Relaxed crystal structures

PtHgSb (F-43m), relaxed in r2SCAN+rVV10:
{"group": "F-43m", "cell": {"a": 6.434}, "sites": [["Hg", "4a", 0, 0, 0], ["Sb", "4b", 0.5, 0.5, 0.5], ["Pt", "4c", 0.25, 0.25, 0.25]]}

PtHgZn (I4mm), relaxed in r2SCAN+rVV10:
{"group": "I4mm", "cell": {"a": 2.923, "c": 11.667}, "sites": [["Pt", "2a", 0, 0, 0], ["Zn", "2a", 0, 0, 0.6329], ["Hg", "2a", 0, 0, 0.3167]]}

PtHgZn (Pmmm), relaxed in r2SCAN+rVV10:
{"group": "Pmmm", "cell": {"a": 4.225, "b": 4.804, "c": 2.862}, "sites": [["Pt", "1a", 0, 0, 0], ["Zn", "1d", 0.5, 0, 0.5], ["Hg", "1g", 0, 0.5, 0.5]]}

CuAuHg (F-43m), relaxed in r2SCAN+rVV10:
{"group": "F-43m", "cell": {"a": 6.055}, "sites": [["Hg", "4a", 0, 0, 0], ["Au", "4b", 0.5, 0.5, 0.5], ["Cu", "4c", 0.25, 0.25, 0.25]]}

HgBS (P-3m1), relaxed in r2SCAN+rVV10:
{"group": "P-3m1", "cell": {"a": 3.083, "c": 12.699}, "sites": [["B", "2c", 0, 0, 0.0669], ["S", "2d", "1/3", "2/3", 0.1319], ["Hg", "2d", "2/3", "1/3", 0.3836]]}

HgBS (P-3m1), relaxed in r2SCAN+rVV10:
{"group": "P-3m1", "cell": {"a": 3.06, "c": 25.961}, "sites": [["S", "2d", "1/3", "2/3", 0.068], ["B", "2c", 0, 0, 0.1], ["B", "2c", 0, 0, 0.1654], ["S", "2d", "2/3", "1/3", 0.1975], ["Hg", "2c", 0, 0, 0.3307], ["Hg", "2d", "1/3", "2/3", 0.444]]}

HgBS (R-3m), relaxed in r2SCAN+rVV10:
{"group": "R-3m", "cell": {"a": 3.07, "c": 38.574}, "sites": [["B", "6c", 0, 0, 0.022], ["S", "6c", 0, 0, 0.2898], ["Hg", "6c", 0, 0, 0.4602]]}

HgBSe (R-3m), relaxed in r2SCAN+rVV10:
{"group": "R-3m", "cell": {"a": 3.251, "c": 39.238}, "sites": [["B", "6c", 0, 0, 0.0214], ["Se", "6c", 0, 0, 0.2885], ["Hg", "6c", 0, 0, 0.4597]]}

HgSiN (P-3m1), relaxed in r2SCAN+rVV10:
{"group": "P-3m1", "cell": {"a": 2.917, "c": 13.224}, "sites": [["Si", "2c", 0, 0, 0.0901], ["N", "2d", "1/3", "2/3", 0.1299], ["Hg", "2d", "2/3", "1/3", 0.3833]]}

LiPtHg (F-43m), relaxed in r2SCAN+rVV10:
{"group": "F-43m", "cell": {"a": 6.193}, "sites": [["Hg", "4a", 0, 0, 0], ["Li", "4b", 0.5, 0.5, 0.5], ["Pt", "4c", 0.25, 0.25, 0.25]]}

NaPtHg (F-43m), relaxed in r2SCAN:
{"group": "F-43m", "cell": {"a": 6.466}, "sites": [["Hg", "4a", 0, 0, 0], ["Na", "4b", 0.5, 0.5, 0.5], ["Pt", "4c", 0.25, 0.25, 0.25]]}

AgAuHg (Ama2), relaxed in r2SCAN+rVV10:
{"group": "Ama2", "cell": {"a": 4.854, "b": 5.153, "c": 8.782}, "sites": [["Hg", "4b", 0.25, 0.1778, 0], ["Ag", "4b", 0.25, 0.1657, 0.3307], ["Au", "4b", 0.25, 0.1676, 0.6708]]}

AgAuHg (I4mm), relaxed in r2SCAN+rVV10:
{"group": "I4mm", "cell": {"a": 3.526, "c": 8.925}, "sites": [["Hg", "2a", 0, 0, 0], ["Ag", "2a", 0, 0, 0.3309], ["Au", "2a", 0, 0, 0.6701]]}
